Relaxed crystal structures

BaAu2Zn3 (C2/m), relaxed in r2SCAN:
{"group": "C2/m", "cell": {"a": 15.905, "b": 4.454, "c": 8.118, "beta": 114.8}, "sites": [["Ba", "4i", 0.1526, 0, 0.0844], ["Au", "4i", 0.1745, 0, 0.6364], ["Au", "4i", 0.4827, 0, 0.8136], ["Zn", "4i", 0.0092, 0, 0.3496], ["Zn", "4i", 0.3132, 0, 0.5458], ["Zn", "4i", 0.4085, 0, 0.3506]]}
